Relaxed structures from a DFT study of H on S's site in free-standing monolayer 2H-WS2

They can include metastable forms and reference structures, such as a clean host or a free molecule. Learned potentials proposed many of the starting structures, and made any amorphous part.

A slab (HS71W36, charge -1), relaxed in HSE06:
108
Lattice="18.9535 0 0 -9.4768 16.4142 0 0 0 19" pbc="T T F"
S 0.005 1.828 7.856
S 3.212 1.813 7.912
S 15.765 1.831 7.931
S 1.595 4.604 7.915
S 7.894 15.479 7.939
S 6.336 1.823 7.988
S 9.48 1.824 8.007
S 12.63 1.828 7.998
S -1.58 4.519 7.972
S 4.76 4.573 7.976
S 7.912 4.565 8.009
S 11.063 4.563 8.019
S 14.217 4.559 8.01
S -3.161 7.283 8.012
S -0.007 7.289 7.992
S 3.167 7.309 7.99
S 6.33 7.307 8.01
S 9.486 7.303 8.028
S 12.638 7.296 8.031
S -4.746 10.028 8.03
S -1.59 10.023 8.017
S 1.571 10.026 8.005
S 4.741 10.034 8.01
S 7.904 10.038 8.023
S 11.056 10.037 8.033
S -6.33 12.773 8.014
S -3.17 12.76 8.016
S -0.014 12.757 8.008
S 3.145 12.753 7.997
S 6.321 12.762 8.003
S 9.477 12.773 8.015
S -7.935 15.526 7.978
S -4.744 15.497 7.99
S -1.586 15.495 8.002
S 1.561 15.494 7.995
S 4.701 15.48 7.96
W 1.611 2.743 9.404
W 3.145 0.041 9.513
W 18.825 0.094 9.477
W 17.378 2.582 9.465
W 4.738 2.738 9.521
W 14.229 2.72 9.55
W 0.024 5.433 9.513
W 3.161 5.467 9.522
W 4.728 13.675 9.544
W 3.149 16.407 9.542
W 6.296 16.405 9.492
W 6.309 0.002 9.55
W 7.899 2.736 9.56
W 11.06 2.732 9.567
W -3.143 5.444 9.55
W 6.324 5.475 9.556
W 9.483 5.472 9.578
W 12.644 5.464 9.579
W -4.73 8.198 9.585
W -1.579 8.189 9.565
W 1.576 8.195 9.553
W 4.738 8.207 9.563
W 7.9 8.214 9.579
W 11.061 8.211 9.589
W -3.163 10.939 9.579
W -0.006 10.934 9.568
W 3.152 10.937 9.562
W 6.317 10.95 9.571
W -6.322 10.956 9.586
W 9.474 10.957 9.583
W -7.912 13.71 9.554
W -4.751 13.687 9.566
W -1.589 13.676 9.567
W 1.57 13.672 9.557
W 7.892 13.703 9.556
W -0.008 16.41 9.56
H 0.362 2.003 10.461
S -1.534 4.423 11.042
S -7.987 15.614 11.045
S 6.298 1.828 11.103
S 9.474 1.819 11.12
S 12.651 1.81 11.11
S 15.847 1.765 11.09
S 3.107 1.853 11.054
S 1.578 4.49 11.051
S 11.063 4.55 11.133
S 14.243 4.537 11.118
S 4.728 4.553 11.089
S 7.892 4.556 11.123
S 0.006 7.244 11.098
S -3.139 7.259 11.127
S 3.152 7.272 11.105
S 6.313 7.292 11.124
S 9.477 7.296 11.14
S 12.644 7.287 11.142
S -4.739 10.03 11.14
S -1.578 10.015 11.128
S 1.575 10.014 11.119
S 4.733 10.031 11.123
S 7.892 10.043 11.137
S 11.054 10.044 11.144
S -6.337 12.803 11.129
S -3.17 12.774 11.128
S -0.005 12.763 11.121
S 3.155 12.766 11.112
S 6.313 12.79 11.114
S 9.473 12.805 11.123
S -4.775 15.532 11.097
S -1.594 15.506 11.117
S 1.577 15.499 11.11
S 4.739 15.505 11.084
S 7.871 15.585 11.094

A slab (HS71W36, charge -2, net moment 1 μB), relaxed in r2SCAN+rVV10:
108
Lattice="19.0199 0 0 -9.5099 16.4717 0 0 0 19" pbc="T T F"
S -0.007 1.827 7.867
S 3.225 1.826 7.885
S 15.82 1.814 7.931
S -1.588 4.566 7.942
S 1.607 4.617 7.888
S 7.898 15.54 7.933
S -7.935 15.562 7.945
S 6.361 1.83 7.969
S 9.515 1.83 7.996
S 12.676 1.828 7.99
S 4.777 4.587 7.96
S 7.94 4.58 7.996
S 11.103 4.577 8.007
S 14.27 4.572 7.995
S -3.169 7.31 7.998
S -0.002 7.326 7.967
S 3.18 7.336 7.97
S 6.351 7.331 7.996
S 9.519 7.326 8.013
S 12.685 7.321 8.014
S -4.758 10.064 8.012
S -1.591 10.065 7.997
S 1.582 10.069 7.988
S 4.758 10.069 7.997
S 7.931 10.073 8.008
S 11.097 10.071 8.015
S -6.349 12.818 7.999
S -3.172 12.805 7.997
S -0.006 12.806 7.995
S 3.16 12.804 7.99
S 6.337 12.808 7.991
S 9.51 12.819 7.996
S -4.748 15.549 7.965
S 1.575 15.55 7.99
S 4.731 15.542 7.968
S -1.582 15.55 7.987
W 1.611 2.75 9.361
W 3.166 0.038 9.489
W 6.338 0 9.535
W 18.96 0.045 9.474
W 4.753 2.741 9.503
W 14.278 2.729 9.541
W 17.438 2.675 9.471
W -3.145 5.464 9.543
W 0.026 5.463 9.491
W 3.166 5.488 9.502
W 6.345 5.493 9.545
W 1.584 8.231 9.536
W -4.757 13.735 9.549
W 4.745 13.724 9.547
W 7.918 13.747 9.542
W -7.935 13.763 9.544
W 3.163 16.463 9.546
W 6.33 16.466 9.508
W 7.925 2.744 9.552
W 11.099 2.74 9.562
W 9.516 5.49 9.568
W 12.692 5.484 9.568
W -4.745 8.229 9.571
W -1.578 8.227 9.55
W 4.753 8.235 9.553
W 7.928 8.242 9.569
W 11.101 8.239 9.577
W -6.341 10.993 9.571
W -3.169 10.98 9.566
W -0.002 10.976 9.556
W 3.165 10.978 9.556
W 6.338 10.987 9.563
W 9.511 10.996 9.568
W -1.589 13.725 9.556
W 1.579 13.722 9.555
W -0.004 16.468 9.555
H -0.423 1.597 10.481
S 3.085 1.859 11.033
S 1.568 4.478 11.029
S 6.315 1.83 11.097
S 9.506 1.826 11.118
S 12.694 1.82 11.112
S 15.895 1.81 11.087
S -1.524 4.485 11.063
S 4.737 4.565 11.074
S 7.918 4.572 11.117
S 11.104 4.568 11.128
S 14.295 4.554 11.111
S -3.146 7.292 11.117
S 0.011 7.275 11.082
S 3.158 7.295 11.097
S 6.334 7.316 11.117
S 9.511 7.321 11.133
S 12.692 7.314 11.133
S -4.752 10.068 11.13
S -1.581 10.054 11.121
S 1.582 10.05 11.113
S 4.75 10.063 11.119
S 7.924 10.078 11.128
S 11.096 10.08 11.133
S -6.353 12.847 11.117
S -3.177 12.819 11.12
S -0.004 12.807 11.118
S 3.166 12.809 11.116
S 6.338 12.829 11.113
S 9.508 12.85 11.112
S -4.785 15.587 11.082
S -1.598 15.56 11.112
S 1.582 15.553 11.116
S 4.762 15.561 11.096
S 7.93 15.608 11.088
S -7.97 15.659 11.062

A slab (HS71W36, charge -2, net moment 1 μB), relaxed in r2SCAN+rVV10:
108
Lattice="19.0199 0 0 -9.5099 16.4717 0 0 0 19" pbc="T T F"
S 0.006 1.836 7.854
S 3.221 1.821 7.916
S 15.803 1.825 7.919
S -1.592 4.572 7.941
S 1.599 4.602 7.924
S 7.909 15.541 7.938
S 6.354 1.83 7.994
S 9.51 1.83 8.012
S 12.668 1.83 7.996
S 4.768 4.583 7.987
S 7.932 4.579 8.015
S 11.094 4.578 8.017
S 14.26 4.578 7.996
S -3.173 7.319 7.999
S -0.002 7.317 7.987
S 3.174 7.327 7.997
S 6.345 7.328 8.017
S 9.512 7.327 8.027
S 12.679 7.325 8.021
S -4.759 10.066 8.02
S -1.589 10.064 8.01
S 1.582 10.064 8.007
S 4.756 10.068 8.016
S 7.927 10.073 8.023
S 11.094 10.072 8.025
S -6.345 12.816 8.004
S -3.171 12.804 8.009
S -0.006 12.804 8.01
S 3.159 12.801 8.004
S 6.341 12.812 8.005
S 9.509 12.82 8.007
S -4.748 15.55 7.984
S 1.571 15.549 8.001
S 4.728 15.541 7.972
S -7.932 15.565 7.955
S -1.584 15.55 8.004
W 1.613 2.728 9.423
W 17.423 2.662 9.433
W 3.165 0.033 9.511
W 15.84 0.008 9.501
W 18.96 0.068 9.468
W 4.748 2.74 9.535
W 14.277 2.732 9.541
W -3.155 5.473 9.537
W 0.011 5.452 9.51
W 3.161 5.479 9.535
W -7.929 13.757 9.548
W 7.924 2.744 9.571
W 11.097 2.742 9.572
W 6.339 5.491 9.568
W 9.512 5.491 9.583
W 12.686 5.487 9.573
W -4.748 8.231 9.578
W -1.584 8.225 9.561
W 1.58 8.227 9.559
W 4.751 8.234 9.574
W 7.924 8.242 9.585
W 11.097 8.241 9.587
W -6.341 10.993 9.581
W -3.17 10.979 9.576
W -0.003 10.974 9.572
W 3.164 10.978 9.573
W 6.338 10.99 9.578
W 9.509 10.998 9.58
W -4.758 13.731 9.562
W -1.589 13.724 9.571
W 1.579 13.722 9.568
W 4.745 13.727 9.556
W 7.923 13.758 9.553
W -3.173 16.468 9.556
W -0.004 16.467 9.569
W 3.163 16.464 9.552
H 0.273 1.885 10.403
S -1.55 4.458 11.049
S 3.113 1.842 11.076
S 6.319 1.827 11.117
S 9.509 1.826 11.133
S 12.7 1.821 11.118
S 15.916 1.809 11.084
S 1.564 4.492 11.063
S 4.736 4.564 11.105
S 7.918 4.572 11.136
S 11.104 4.57 11.138
S 14.293 4.558 11.11
S -3.152 7.29 11.125
S 0 7.269 11.099
S 3.155 7.296 11.119
S 6.332 7.317 11.137
S 9.51 7.323 11.146
S 12.689 7.315 11.141
S -4.754 10.066 11.14
S -1.584 10.05 11.133
S 1.579 10.051 11.131
S 4.75 10.067 11.136
S 7.924 10.081 11.143
S 11.094 10.081 11.144
S -6.352 12.844 11.128
S -3.177 12.816 11.133
S -0.004 12.807 11.132
S 3.168 12.813 11.129
S 6.343 12.84 11.124
S 9.51 12.855 11.12
S -4.785 15.578 11.101
S -1.595 15.557 11.129
S 1.586 15.555 11.127
S 4.769 15.569 11.095
S 7.934 15.644 11.091
S -7.987 15.652 11.063

A slab (HS71W36, charge -2, net moment 1 μB), relaxed in r2SCAN+rVV10:
108
Lattice="19.0199 0 0 -9.5099 16.4717 0 0 0 19" pbc="T T F"
S -0.001 1.818 7.861
S 15.836 1.835 7.919
S -1.609 4.63 7.896
S 1.586 4.58 7.944
S -7.881 15.512 7.912
S 7.924 15.54 7.929
S 3.162 1.823 7.954
S 6.335 1.829 8
S 9.507 1.832 8.011
S 12.675 1.832 7.986
S 4.743 4.566 8.006
S 7.915 4.572 8.019
S 11.086 4.575 8.01
S 14.253 4.582 7.979
S -3.178 7.337 7.981
S 0.003 7.348 7.965
S 3.169 7.312 8.003
S 6.333 7.313 8.019
S 9.503 7.316 8.019
S 12.674 7.323 8.005
S -4.753 10.066 8.002
S -1.581 10.08 7.992
S 1.593 10.077 7.999
S 4.757 10.062 8.013
S 7.921 10.058 8.013
S 11.094 10.06 8.008
S -6.329 12.797 7.989
S -3.158 12.81 7.995
S 0.009 12.817 8.002
S 3.176 12.814 8.003
S 6.343 12.808 7.995
S 9.512 12.798 7.985
S -4.736 15.548 7.976
S -1.574 15.557 8.002
S 1.589 15.559 8.001
S 4.764 15.56 7.982
W -1.548 2.807 9.396
W -9.443 16.457 9.435
W 15.889 0.024 9.503
W 1.503 2.73 9.48
W 4.729 2.727 9.547
W 14.283 2.743 9.52
W -3.159 5.493 9.522
W -0.026 5.489 9.492
W -1.582 8.244 9.541
W -7.918 13.732 9.533
W -4.746 13.726 9.549
W 7.936 13.745 9.534
W -6.357 16.448 9.508
W 9.517 -0.001 9.568
W 12.693 0.005 9.551
W 7.916 2.738 9.574
W 11.102 2.742 9.567
W 3.139 5.468 9.552
W 6.323 5.48 9.576
W 9.505 5.485 9.579
W 12.682 5.489 9.559
W -4.752 8.236 9.561
W 1.58 8.24 9.552
W 4.746 8.229 9.575
W 7.919 8.232 9.58
W 11.094 8.234 9.574
W -6.336 10.98 9.563
W -3.165 10.984 9.56
W 0.005 10.985 9.561
W 3.173 10.986 9.569
W 6.341 10.986 9.571
W 9.511 10.982 9.564
W -1.579 13.728 9.563
W 1.594 13.731 9.565
W 4.765 13.736 9.555
W -3.169 16.467 9.556
H 0.241 1.508 10.443
S 15.969 1.87 11.034
S 3.073 1.82 11.069
S 6.312 1.82 11.123
S 9.514 1.827 11.131
S 12.717 1.832 11.113
S -1.547 4.522 11.064
S 1.505 4.513 11.083
S 4.716 4.549 11.118
S 7.912 4.566 11.138
S 11.104 4.57 11.13
S 14.29 4.564 11.092
S -3.154 7.307 11.106
S -0.008 7.297 11.087
S 3.145 7.299 11.121
S 6.326 7.312 11.139
S 9.509 7.318 11.139
S 12.689 7.316 11.127
S -4.749 10.066 11.124
S -1.581 10.062 11.118
S 1.584 10.064 11.124
S 4.753 10.068 11.132
S 7.926 10.073 11.133
S 11.097 10.072 11.129
S -6.34 12.824 11.111
S -3.169 12.815 11.122
S 0.007 12.814 11.125
S 3.184 12.823 11.126
S 6.358 12.839 11.116
S 9.513 12.833 11.103
S -7.94 15.586 11.084
S -4.776 15.563 11.098
S -1.585 15.557 11.125
S 1.604 15.564 11.125
S 4.804 15.587 11.091
S 7.995 15.627 11.056

A slab (HS71W36, charge +1), relaxed in HSE06:
108
Lattice="18.9535 0 0 -9.4768 16.4142 0 0 0 19" pbc="T T F"
S -0.003 1.822 7.875
S 3.151 1.845 7.943
S 15.796 1.845 7.943
S -1.6 4.542 7.942
S 1.594 4.541 7.943
S -7.923 15.493 7.943
S 7.917 15.492 7.943
S 6.313 1.829 7.991
S 9.474 1.827 7.999
S 12.635 1.829 7.991
S 4.74 4.56 7.991
S 7.896 4.56 8.003
S 11.052 4.56 8.003
S 14.207 4.56 7.991
S -3.167 7.288 7.99
S -0.003 7.288 7.978
S 3.162 7.287 7.991
S 6.318 7.293 8.003
S 9.474 7.293 8.008
S 12.63 7.293 8.003
S -4.746 10.026 7.999
S -1.585 10.027 7.99
S 1.579 10.026 7.99
S 4.74 10.026 7.999
S 7.896 10.027 8.004
S 11.051 10.027 8.003
S -6.328 12.763 7.991
S -3.165 12.764 7.99
S -0.003 12.765 7.992
S 3.16 12.764 7.991
S 6.322 12.763 7.991
S 9.474 12.759 7.991
S -4.746 15.503 7.978
S -1.583 15.504 7.991
S 1.578 15.504 7.991
S 4.74 15.503 7.979
W -0.003 0.041 9.466
W 3.121 0.018 9.508
W 6.306 0.004 9.543
W 12.642 0.004 9.543
W 15.826 0.018 9.508
W -1.545 2.712 9.466
W 1.539 2.712 9.467
W 4.717 2.734 9.543
W 14.23 2.734 9.543
W -0.003 5.429 9.508
W 3.147 5.453 9.543
W 15.801 5.454 9.542
W -1.582 8.194 9.542
W 1.577 8.194 9.543
W -0.003 10.937 9.547
W -4.751 13.682 9.543
W -1.586 13.679 9.548
W 1.58 13.679 9.548
W 4.745 13.682 9.544
W 7.904 13.692 9.543
W 11.044 13.692 9.542
W 9.474 0 9.552
W 7.889 2.735 9.557
W 11.058 2.735 9.558
W 6.312 5.468 9.56
W 9.474 5.469 9.565
W 12.636 5.468 9.559
W 4.734 8.2 9.557
W 7.894 8.206 9.565
W 11.054 8.206 9.565
W 14.214 8.2 9.557
W -3.163 10.94 9.551
W 3.158 10.94 9.552
W 6.318 10.945 9.558
W 9.474 10.944 9.56
W 12.629 10.945 9.557
H -0.004 1.821 10.469
S 3.085 1.823 11.066
S 6.296 1.82 11.106
S 9.474 1.82 11.113
S 12.652 1.821 11.106
S 15.862 1.824 11.066
S -1.549 4.496 11.065
S 1.542 4.496 11.066
S 4.722 4.55 11.109
S 7.89 4.554 11.12
S 11.058 4.554 11.12
S 14.226 4.55 11.108
S -3.151 7.277 11.105
S -0.003 7.255 11.084
S 3.145 7.277 11.105
S 6.31 7.291 11.12
S 9.474 7.293 11.125
S 12.638 7.291 11.12
S -4.74 10.03 11.113
S -1.581 10.02 11.104
S 1.574 10.02 11.104
S 4.734 10.03 11.113
S 7.894 10.035 11.121
S 11.054 10.035 11.12
S -6.329 12.782 11.105
S -3.169 12.771 11.104
S -0.003 12.764 11.104
S 3.163 12.771 11.105
S 6.323 12.782 11.106
S 9.474 12.78 11.109
S -4.775 15.52 11.084
S -1.591 15.503 11.104
S 1.585 15.503 11.105
S 4.769 15.52 11.085
S -7.937 15.561 11.065
S 7.931 15.561 11.066

A slab (HS71W36, net moment 1 μB), relaxed in HSE06:
108
Lattice="18.9535 0 0 -9.4768 16.4142 0 0 0 19" pbc="T T F"
S -0.01 1.83 7.877
S 3.161 1.837 7.938
S 15.748 1.817 7.895
S -1.596 4.601 7.896
S -7.911 15.496 7.942
S 6.314 1.83 7.984
S 9.468 1.827 7.988
S 12.616 1.825 7.969
S 1.588 4.536 7.955
S 4.734 4.563 7.993
S 7.888 4.565 7.998
S 11.041 4.566 7.988
S 14.195 4.571 7.96
S -3.17 7.311 7.97
S 0.004 7.295 7.976
S 3.159 7.286 7.998
S 6.312 7.298 8.008
S 9.466 7.302 8.004
S 12.622 7.306 7.988
S -4.746 10.037 7.989
S -1.579 10.033 7.985
S 1.584 10.028 7.996
S 4.741 10.03 8.009
S 7.893 10.036 8.009
S 11.046 10.037 8
S -6.327 12.768 7.985
S -3.158 12.764 7.983
S 0.003 12.764 7.99
S 3.163 12.763 7.996
S 6.326 12.772 7.999
S 9.472 12.77 7.995
S -4.729 15.496 7.963
S -1.577 15.502 7.982
S 1.578 15.5 7.985
S 4.739 15.498 7.975
S 7.924 15.508 7.957
W 17.34 2.75 9.384
W 3.149 0.006 9.5
W 6.314 0.001 9.534
W 9.476 0.001 9.543
W 12.639 0.006 9.533
W 15.816 0.024 9.5
W 0.049 0.062 9.481
W 1.555 2.662 9.476
W 4.721 2.73 9.539
W 7.889 2.736 9.549
W 11.052 2.738 9.541
W 14.214 2.737 9.505
W -0.009 5.439 9.501
W 3.142 5.448 9.545
W 12.629 5.475 9.536
W 15.793 5.47 9.505
W -1.584 8.2 9.533
W 1.575 8.197 9.548
W 14.211 8.209 9.542
W -3.161 10.943 9.544
W -0.001 10.939 9.548
W -7.902 13.698 9.541
W -4.742 13.681 9.534
W -1.581 13.679 9.542
W 1.581 13.68 9.548
W 4.744 13.687 9.548
W 7.908 13.706 9.547
W 6.308 5.469 9.56
W 9.469 5.474 9.556
W 4.73 8.202 9.565
W 7.891 8.211 9.567
W 11.051 8.213 9.556
W 3.158 10.943 9.559
W -6.323 10.95 9.551
W 6.319 10.953 9.565
W 9.474 10.953 9.561
H 0.332 1.642 10.521
S 15.854 1.849 11.032
S -1.572 4.491 11.031
S 3.11 1.802 11.074
S 6.301 1.818 11.098
S 9.475 1.824 11.102
S 12.652 1.831 11.086
S 1.532 4.474 11.058
S 4.718 4.545 11.107
S 7.89 4.555 11.114
S 11.059 4.559 11.103
S 14.224 4.554 11.071
S -3.157 7.276 11.086
S -0.01 7.256 11.08
S 3.14 7.272 11.11
S 6.309 7.291 11.122
S 9.475 7.296 11.118
S 12.638 7.293 11.103
S -4.739 10.032 11.103
S -1.582 10.02 11.099
S 1.573 10.022 11.109
S 4.735 10.033 11.12
S 7.896 10.04 11.123
S 11.057 10.039 11.115
S -6.321 12.784 11.099
S -3.164 12.77 11.097
S -0.002 12.768 11.103
S 3.163 12.776 11.109
S 6.328 12.795 11.111
S 9.479 12.792 11.11
S -4.756 15.513 11.079
S -1.585 15.505 11.097
S 1.587 15.51 11.099
S 4.766 15.53 11.08
S -7.903 15.558 11.075
S 7.944 15.588 11.06

A slab (HS71W36, net moment 1 μB), relaxed in HSE06:
108
Lattice="18.9535 0 0 -9.4768 16.4142 0 0 0 19" pbc="T T F"
S 0.01 1.829 7.876
S 3.204 1.816 7.896
S 15.793 1.837 7.939
S 1.596 4.602 7.896
S 7.909 15.494 7.939
S 6.336 1.825 7.969
S 9.485 1.827 7.989
S 12.639 1.83 7.985
S -1.588 4.535 7.956
S 4.758 4.571 7.96
S 7.912 4.565 7.988
S 11.065 4.564 8
S 14.219 4.562 7.995
S -3.16 7.285 8
S -0.005 7.296 7.976
S 3.169 7.311 7.97
S 6.33 7.305 7.988
S 9.487 7.301 8.004
S 12.641 7.297 8.009
S -4.741 10.029 8.01
S -1.585 10.028 7.997
S 1.578 10.032 7.985
S 4.745 10.036 7.989
S 7.906 10.036 8
S 11.06 10.035 8.009
S -6.327 12.771 8
S -3.164 12.763 7.997
S -0.005 12.764 7.991
S 3.157 12.764 7.983
S 6.325 12.767 7.985
S 9.481 12.769 7.995
S -7.923 15.507 7.956
S -4.74 15.498 7.976
S -1.579 15.5 7.985
S 1.576 15.502 7.983
S 4.728 15.496 7.964
W 1.611 2.753 9.385
W 3.135 0.024 9.501
W 6.313 0.006 9.533
W 9.477 0.001 9.544
W 12.639 0.001 9.534
W 15.805 0.006 9.5
W 18.903 0.059 9.477
W 4.738 2.737 9.505
W 7.9 2.738 9.542
W 14.233 2.729 9.54
W 17.399 2.662 9.477
W -3.142 5.448 9.546
W 0.009 5.439 9.501
W 3.16 5.47 9.505
W 6.324 5.475 9.536
W -1.576 8.197 9.548
W 1.583 8.2 9.533
W 4.742 8.208 9.542
W 0 10.939 9.549
W 3.159 10.942 9.544
W -7.909 13.705 9.546
W -4.746 13.687 9.548
W -1.583 13.68 9.549
W 1.58 13.678 9.543
W 4.741 13.681 9.535
W 7.9 13.697 9.54
W 11.064 2.736 9.55
W 9.483 5.473 9.557
W 12.645 5.468 9.561
W -4.731 8.201 9.566
W 7.902 8.212 9.557
W 11.062 8.21 9.567
W -3.159 10.943 9.56
W 6.322 10.949 9.551
W -6.32 10.952 9.566
W 9.478 10.952 9.561
H -0.322 1.639 10.519
S 3.097 1.849 11.032
S 1.571 4.492 11.032
S 6.3 1.831 11.086
S 9.477 1.823 11.103
S 12.652 1.817 11.099
S 15.844 1.801 11.074
S -1.531 4.474 11.059
S 14.235 4.545 11.109
S 4.728 4.554 11.072
S 7.893 4.558 11.103
S 11.062 4.554 11.115
S -3.141 7.272 11.112
S 0.01 7.256 11.081
S 3.156 7.276 11.086
S 6.315 7.292 11.103
S 9.478 7.296 11.119
S 12.643 7.291 11.123
S -4.736 10.032 11.121
S -1.574 10.022 11.11
S 1.582 10.02 11.1
S 4.738 10.031 11.103
S 7.896 10.039 11.115
S 11.056 10.04 11.124
S -6.329 12.794 11.112
S -3.164 12.776 11.11
S 0.001 12.767 11.104
S 3.163 12.77 11.098
S 6.32 12.784 11.099
S 9.474 12.791 11.109
S -4.767 15.53 11.081
S -1.588 15.51 11.099
S 1.584 15.504 11.098
S 4.756 15.512 11.079
S -7.947 15.587 11.059
S 7.902 15.557 11.074

A slab (HS71W36, charge -1, net moment 2 μB), relaxed in HSE06:
108
Lattice="18.9535 0 0 -9.4768 16.4142 0 0 0 19" pbc="T T F"
S -0.003 1.822 7.859
S 3.178 1.819 7.941
S 15.77 1.819 7.941
S -1.591 4.578 7.941
S 1.585 4.578 7.941
S -7.887 15.483 7.941
S 7.881 15.483 7.941
S 6.32 1.823 8.006
S 9.474 1.823 8.02
S 12.628 1.824 8.006
S 4.74 4.56 8.002
S 7.896 4.558 8.022
S 11.052 4.558 8.022
S 14.207 4.561 8.002
S -3.166 7.296 8.006
S -0.003 7.304 7.993
S 3.16 7.297 8.006
S 6.316 7.294 8.022
S 9.474 7.293 8.028
S 12.631 7.294 8.022
S -4.743 10.028 8.02
S -1.583 10.033 8.013
S 1.578 10.033 8.013
S 4.737 10.028 8.02
S 7.894 10.027 8.022
S 11.053 10.027 8.022
S -6.32 12.76 8.006
S -3.159 12.762 8.013
S -0.003 12.765 8.017
S 3.153 12.762 8.013
S 6.314 12.76 8.006
S 9.474 12.759 8.002
S -4.733 15.495 7.992
S -1.579 15.499 8.013
S 1.573 15.499 8.013
S 4.727 15.495 7.992
W -0.003 0.022 9.445
W -1.562 2.722 9.445
W 1.556 2.722 9.444
W 3.138 0.008 9.516
W 15.809 0.008 9.516
W 4.719 2.729 9.545
W 14.229 2.729 9.545
W -0.003 5.449 9.516
W -3.149 5.458 9.546
W 3.143 5.458 9.545
W -7.904 13.694 9.545
W 7.898 13.694 9.545
W 6.311 -0.001 9.561
W 12.637 -0.001 9.561
W 7.89 2.732 9.575
W 11.058 2.732 9.575
W 6.31 5.467 9.573
W 9.474 5.468 9.583
W 12.637 5.467 9.574
W -1.581 8.201 9.561
W 1.575 8.201 9.561
W 4.732 8.202 9.575
W 7.893 8.206 9.583
W 11.055 8.206 9.583
W 14.216 8.202 9.575
W -3.161 10.941 9.574
W -0.003 10.94 9.573
W 3.155 10.941 9.574
W 6.316 10.946 9.575
W 9.474 10.946 9.574
W 12.632 10.946 9.575
W -4.744 13.68 9.561
W -1.584 13.677 9.573
W 1.578 13.677 9.573
W 4.738 13.68 9.561
W -0.003 16.412 9.574
H -0.006 1.82 10.385
S 3.077 1.826 11.069
S 6.29 1.821 11.119
S 9.474 1.821 11.132
S 12.658 1.821 11.119
S 15.87 1.826 11.069
S -1.546 4.488 11.069
S 1.541 4.488 11.069
S 4.712 4.544 11.111
S 14.235 4.544 11.112
S 7.887 4.554 11.135
S 11.061 4.553 11.135
S -3.148 7.272 11.119
S -0.003 7.259 11.1
S 3.142 7.272 11.119
S 6.307 7.289 11.135
S 9.474 7.293 11.141
S 12.64 7.289 11.135
S -4.74 10.03 11.132
S -1.581 10.02 11.127
S 1.575 10.02 11.127
S 4.734 10.03 11.132
S 7.895 10.038 11.135
S 11.053 10.038 11.135
S -6.333 12.787 11.119
S -3.169 12.77 11.127
S -0.003 12.765 11.13
S 3.163 12.771 11.127
S 6.327 12.787 11.119
S 9.474 12.791 11.112
S -4.771 15.517 11.1
S -1.591 15.503 11.127
S 1.585 15.503 11.127
S 4.765 15.517 11.1
S -7.943 15.566 11.069
S 7.937 15.566 11.069

A slab (HS71W36, charge +1), relaxed in rev-vdW-DF2:
108
Lattice="19.0394 0 0 -9.5197 16.4886 0 0 0 19" pbc="T T F"
S -0.001 1.832 7.852
S 3.17 1.856 7.926
S 15.869 1.857 7.928
S -1.607 4.567 7.927
S 1.604 4.566 7.928
S -7.955 15.564 7.927
S 7.955 15.564 7.927
S 6.345 1.841 7.977
S 9.52 1.838 7.986
S 12.695 1.841 7.978
S 4.765 4.584 7.976
S 7.935 4.584 7.99
S 11.105 4.584 7.991
S 14.273 4.584 7.978
S -3.18 7.323 7.978
S 0 7.323 7.965
S 3.179 7.323 7.977
S 6.35 7.328 7.99
S 9.52 7.328 7.996
S 12.689 7.329 7.991
S -4.765 10.073 7.986
S -1.59 10.073 7.977
S 1.589 10.074 7.977
S 4.765 10.074 7.986
S 7.935 10.073 7.99
S 11.104 10.073 7.991
S -6.355 12.821 7.977
S -3.177 12.823 7.977
S 0 12.824 7.978
S 3.177 12.823 7.977
S 6.354 12.822 7.977
S 9.52 12.818 7.976
S -4.764 15.575 7.963
S -1.587 15.576 7.976
S 1.588 15.576 7.977
S 4.764 15.575 7.964
W 0 0.046 9.466
W 3.138 0.021 9.507
W 6.337 0.006 9.545
W 12.703 0.006 9.547
W 15.902 0.021 9.509
W -1.548 2.726 9.467
W 1.547 2.725 9.466
W 4.742 2.749 9.545
W 14.297 2.749 9.547
W -3.166 5.481 9.547
W 0 5.455 9.509
W 3.164 5.481 9.546
W -1.587 8.233 9.547
W 1.586 8.233 9.547
W -4.77 13.746 9.546
W 4.77 13.746 9.546
W -7.943 13.756 9.545
W 7.943 13.756 9.546
W 9.52 0.002 9.555
W 7.928 2.75 9.561
W 11.111 2.75 9.562
W 6.344 5.495 9.564
W 9.52 5.496 9.571
W 12.695 5.495 9.565
W -4.759 8.24 9.563
W 4.758 8.24 9.562
W 7.933 8.245 9.57
W 11.106 8.245 9.571
W -6.35 10.996 9.562
W -3.175 10.991 9.555
W 0 10.988 9.551
W 3.175 10.991 9.555
W 6.35 10.996 9.562
W 9.519 10.995 9.564
W -1.59 13.743 9.551
W 1.59 13.742 9.551
H 0 1.831 10.467
S 3.101 1.834 11.082
S 6.327 1.831 11.125
S 9.519 1.83 11.135
S 12.712 1.831 11.127
S 15.939 1.834 11.084
S -1.553 4.517 11.084
S 1.552 4.516 11.083
S 4.746 4.573 11.129
S 7.928 4.577 11.142
S 11.111 4.577 11.143
S 14.293 4.573 11.13
S -3.162 7.312 11.127
S 0 7.287 11.105
S 3.162 7.312 11.126
S 6.341 7.326 11.142
S 9.519 7.328 11.148
S 12.698 7.326 11.143
S -4.759 10.078 11.135
S -1.585 10.067 11.125
S 1.585 10.067 11.125
S 4.758 10.077 11.135
S 7.932 10.082 11.142
S 11.107 10.083 11.143
S -6.355 12.843 11.126
S -3.181 12.831 11.125
S 0 12.825 11.125
S 3.181 12.831 11.125
S 6.355 12.842 11.126
S 9.52 12.84 11.129
S -7.971 15.635 11.082
S -4.795 15.593 11.103
S -1.596 15.576 11.124
S 1.596 15.576 11.125
S 4.796 15.593 11.104
S 7.972 15.634 11.083
